Relaxed structures: Fm-3m Al(111) on P63/mcm Y5Ge3(0001)

9 cells of Al(111) on 1 of Y5Ge3(0001), with [1-10] along [11-20]; the film is strained by +0.4% and +0.4% in the plane and −0.2% along its normal. The learned potential PET-MAD placed the film on the substrate, for up to three pairs of terminations. DFT then relaxed up to 6 Å on each side of the interface, with the rest of the substrate held and the rest of the film rigid, and the same atoms of each slab alone.

The interface (Al54Ge12Y20), relaxed in r2SCAN+rVV10:
86
Lattice="8.4734 0 0 -4.2367 7.3382 0 0 0 38.4" pbc="T T F"
Y 1.148 1.993 6.778
Y 5.385 5.347 6.776
Y 1.937 7.337 6.781
Ge 3.178 0 6.904
Ge 6.881 2.754 6.907
Ge 2.644 4.581 6.906
Y 4.235 2.445 8.164
Y -0.002 4.892 8.163
Ge 1.665 2.878 9.847
Ge -2.573 4.461 9.849
Y 2.085 0 9.866
Ge 5.152 0 9.85
Y -1.04 1.806 9.868
Y 3.194 5.534 9.866
Y 4.237 2.446 11.457
Y 0 4.892 11.457
Y 1.049 1.792 13.049
Ge 3.355 0.008 13.069
Y 6.423 0.011 13.075
Ge -1.658 2.904 13.072
Ge 2.59 4.454 13.064
Y -3.196 5.564 13.068
Y 4.256 2.457 14.697
Y 0.043 4.904 14.65
Ge 5.146 0.031 16.08
Ge -2.486 4.399 16.147
Ge 1.748 2.973 16.23
Y 2.047 0.004 16.33
Y -1 1.828 16.278
Y 3.271 5.546 16.32
Y 0.122 5.168 17.88
Y 4.335 2.214 18.093
Al 1.196 2.256 18.647
Al -2.874 5.029 18.697
Al 8.279 0.011 18.881
Al 3.006 4.856 19.49
Al -1.397 2.529 19.579
Al -1.503 7.244 19.639
Al 1.458 7.198 19.981
Al 0.49 4.321 20.548
Al 2.91 2.417 20.706
Al -3.465 6.028 21.252
Al -1.595 3.351 22.256
Al 7.961 0.857 22.403
Al 5.172 1.039 22.428
Al 2.351 5.792 22.387
Al 2.271 0.63 22.504
Al 4.212 3.729 22.514
Al -0.415 5.806 22.561
Al 1.191 3.17 22.67
Al 0.956 0.08 24.807
Al 3.78 0.08 24.807
Al 6.604 0.08 24.807
Al -0.457 2.526 24.807
Al 2.368 2.526 24.807
Al 5.192 2.526 24.807
Al -1.869 4.972 24.807
Al 0.955 4.972 24.807
Al 3.78 4.972 24.807
Al 0.956 1.711 27.1
Al 3.78 1.711 27.1
Al 6.604 1.711 27.1
Al -0.457 4.157 27.1
Al 2.368 4.157 27.1
Al 5.192 4.157 27.1
Al -1.869 6.603 27.1
Al 0.956 6.603 27.1
Al 3.78 6.603 27.1
Al -0.455 0.891 29.389
Al 2.369 0.891 29.389
Al 5.194 0.891 29.389
Al -1.867 3.337 29.389
Al 0.957 3.337 29.389
Al 3.781 3.337 29.389
Al -3.28 5.783 29.389
Al -0.455 5.783 29.389
Al 2.369 5.783 29.389
Al 0.954 0.071 31.701
Al 3.778 0.071 31.701
Al 6.603 0.071 31.701
Al -0.459 2.517 31.701
Al 2.366 2.517 31.701
Al 5.19 2.517 31.701
Al -1.871 4.963 31.701
Al 0.954 4.963 31.701
Al 3.778 4.963 31.701

The strained slab of Fm-3m Al(111) alone (Al54), relaxed in r2SCAN+rVV10:
54
Lattice="8.4734 0 0 -4.2367 7.3382 0 0 0 25.6" pbc="T T F"
Al 1.256 1.897 7.014
Al 4.08 1.897 7.014
Al 6.905 1.897 7.014
Al -0.156 4.343 7.014
Al 2.668 4.343 7.014
Al 5.493 4.343 7.014
Al -1.569 6.79 7.014
Al 1.256 6.79 7.014
Al 4.08 6.79 7.014
Al -0.164 1.086 9.361
Al 2.661 1.086 9.361
Al 5.485 1.086 9.361
Al -1.576 3.532 9.361
Al 1.249 3.532 9.361
Al 4.073 3.532 9.361
Al -2.988 5.978 9.361
Al -0.164 5.978 9.361
Al 2.661 5.978 9.361
Al 1.229 0.281 11.654
Al 4.054 0.281 11.654
Al 6.878 0.281 11.654
Al -0.183 2.727 11.654
Al 2.641 2.727 11.654
Al 5.466 2.727 11.654
Al -1.595 5.173 11.654
Al 1.229 5.173 11.654
Al 4.054 5.173 11.654
Al 1.229 1.912 13.947
Al 4.054 1.912 13.947
Al 6.878 1.912 13.947
Al -0.183 4.358 13.947
Al 2.641 4.358 13.947
Al 5.466 4.358 13.947
Al -1.595 6.804 13.947
Al 1.229 6.804 13.947
Al 4.054 6.804 13.947
Al -0.182 1.092 16.235
Al 2.643 1.092 16.235
Al 5.467 1.092 16.235
Al -1.594 3.538 16.235
Al 1.231 3.538 16.235
Al 4.055 3.538 16.235
Al -3.006 5.985 16.235
Al -0.182 5.985 16.235
Al 2.643 5.985 16.235
Al 1.227 0.272 18.548
Al 4.052 0.272 18.548
Al 6.876 0.272 18.548
Al -0.185 2.718 18.548
Al 2.639 2.718 18.548
Al 5.464 2.718 18.548
Al -1.597 5.164 18.548
Al 1.227 5.164 18.548
Al 4.052 5.164 18.548

The interface (Al54Ge12Y20), relaxed in r2SCAN+rVV10:
86
Lattice="8.4734 0 0 -4.2367 7.3382 0 0 0 38.4" pbc="T T F"
Y 4.236 2.448 6.583
Y -0.004 4.887 6.582
Ge 2.515 4.354 7.95
Ge -0.791 7.335 7.944
Ge 6.75 2.98 7.955
Y 6.417 0 8.284
Y 1.03 1.784 8.288
Y -3.207 5.556 8.292
Y 4.238 2.44 9.749
Y 0.001 4.893 9.748
Ge 1.672 2.89 11.35
Ge 5.138 0 11.353
Ge -2.566 4.448 11.353
Y 2.053 0 11.477
Y -1.026 1.778 11.475
Y 3.208 5.559 11.476
Y 4.237 2.446 12.997
Y 0 4.892 12.997
Ge 3.342 0 14.568
Y 6.396 0.001 14.634
Y 1.034 1.796 14.627
Ge 6.795 2.896 14.569
Ge 2.562 4.446 14.585
Y 5.272 5.541 14.636
Y 4.23 2.434 16.307
Y -0.013 4.886 16.317
Ge 1.651 2.858 17.47
Ge 5.883 4.448 17.501
Ge 0.908 7.33 17.495
Y 7.411 1.819 17.759
Y 3.171 5.505 17.761
Y -2.132 7.321 17.761
Al 1.372 2.41 20.039
Al 5.7 0.025 20.062
Al -2.86 4.963 20.073
Al -0.003 0.022 20.238
Al 0.009 4.929 20.235
Al 4.241 2.488 20.274
Al 2.897 0.028 20.588
Al -1.453 2.538 20.583
Al 2.758 4.829 20.584
Al 0.013 1.647 22.658
Al 2.805 1.697 22.687
Al 5.606 1.651 22.681
Al 1.349 4.085 22.688
Al 4.238 4.095 22.685
Al -1.435 4.168 22.676
Al -2.877 6.532 22.655
Al 0.026 6.538 22.685
Al 2.808 6.589 22.659
Al 1.349 0.879 24.958
Al 4.173 0.879 24.958
Al 6.998 0.879 24.958
Al -0.064 3.325 24.958
Al 2.761 3.325 24.958
Al 5.585 3.325 24.958
Al -1.476 5.771 24.958
Al 1.349 5.771 24.958
Al 4.173 5.771 24.958
Al 2.761 0.064 27.25
Al 5.585 0.064 27.25
Al 8.41 0.064 27.25
Al 1.349 2.51 27.25
Al 4.173 2.51 27.25
Al 6.998 2.51 27.25
Al -0.064 4.956 27.25
Al 2.761 4.956 27.25
Al 5.585 4.956 27.25
Al -0.062 1.691 29.539
Al 2.762 1.691 29.539
Al 5.587 1.691 29.539
Al -1.474 4.137 29.539
Al 1.35 4.137 29.539
Al 4.175 4.137 29.539
Al -2.887 6.583 29.539
Al -0.062 6.583 29.539
Al 2.762 6.583 29.539
Al 1.347 0.871 31.852
Al 4.171 0.871 31.852
Al 6.996 0.871 31.852
Al -0.065 3.317 31.852
Al 2.759 3.317 31.852
Al 5.583 3.317 31.852
Al -1.478 5.763 31.852
Al 1.347 5.763 31.852
Al 4.171 5.763 31.852

The interface (Al54Ge12Y20), relaxed in r2SCAN+rVV10:
86
Lattice="8.4734 0 0 -4.2367 7.3382 0 0 0 40.32" pbc="T T F"
Y 4.237 2.449 7.303
Ge 3.337 0.127 8.767
Ge 6.695 2.821 8.77
Ge 2.681 4.383 8.77
Y 0.992 1.869 8.921
Y -3.112 5.542 8.919
Y 2.125 7.264 8.914
Y -0.001 4.894 10.156
Y 4.236 2.442 10.434
Ge 1.64 2.892 11.925
Ge -2.548 4.474 11.924
Ge 0.914 7.309 11.927
Y -1.029 1.789 11.988
Y 3.2 5.551 11.986
Y -2.173 7.334 11.987
Y 4.237 2.446 13.536
Y 0 4.892 13.536
Ge 3.347 0.019 15.126
Ge 6.79 2.88 15.119
Ge 2.597 4.44 15.136
Y 1.036 1.787 15.177
Y -3.203 5.551 15.181
Y 2.186 7.337 15.187
Y 0.004 4.898 16.639
Y 4.254 2.444 16.88
Ge 1.647 2.93 18.136
Ge 0.889 7.294 18.137
Ge -2.512 4.45 18.155
Y 2.091 0.04 18.458
Y 7.412 1.789 18.466
Y 3.245 5.522 18.46
Y 0.016 4.905 19.642
Al 5.704 0.116 20.806
Al 1.515 2.351 20.774
Al 5.56 4.876 20.816
Al 0.028 0.014 21.135
Al 4.264 2.458 21.454
Al -1.322 2.61 21.479
Al 2.702 4.86 21.485
Al -1.307 7.237 21.477
Al 0.039 4.933 22.251
Al 1.446 0.836 23.651
Al 7.122 0.787 23.661
Al 4.33 5.711 23.678
Al 4.325 0.792 23.787
Al 2.906 3.226 23.813
Al 5.714 3.283 23.804
Al 0.046 3.127 24
Al 1.632 5.73 24.009
Al -1.47 5.809 24.01
Al 0.114 1.598 26.165
Al 2.939 1.598 26.165
Al 5.763 1.598 26.165
Al -1.298 4.044 26.165
Al 1.526 4.044 26.165
Al 4.351 4.044 26.165
Al -2.71 6.49 26.165
Al 0.114 6.49 26.165
Al 2.939 6.49 26.165
Al -1.298 2.414 28.458
Al 1.527 2.414 28.458
Al 4.351 2.414 28.458
Al -2.71 4.86 28.458
Al 0.114 4.86 28.458
Al 2.939 4.86 28.458
Al -4.122 7.306 28.458
Al -1.298 7.306 28.458
Al 1.526 7.306 28.458
Al 1.531 0.782 30.746
Al 4.355 0.782 30.746
Al 7.18 0.782 30.746
Al 0.118 3.228 30.746
Al 2.943 3.228 30.746
Al 5.767 3.228 30.746
Al -1.294 5.674 30.746
Al 1.531 5.674 30.746
Al 4.355 5.674 30.746
Al 0.121 1.592 33.059
Al 2.945 1.592 33.059
Al 5.77 1.592 33.059
Al -1.291 4.038 33.059
Al 1.533 4.038 33.059
Al 4.358 4.038 33.059
Al -2.704 6.485 33.059
Al 0.121 6.485 33.059
Al 2.945 6.485 33.059
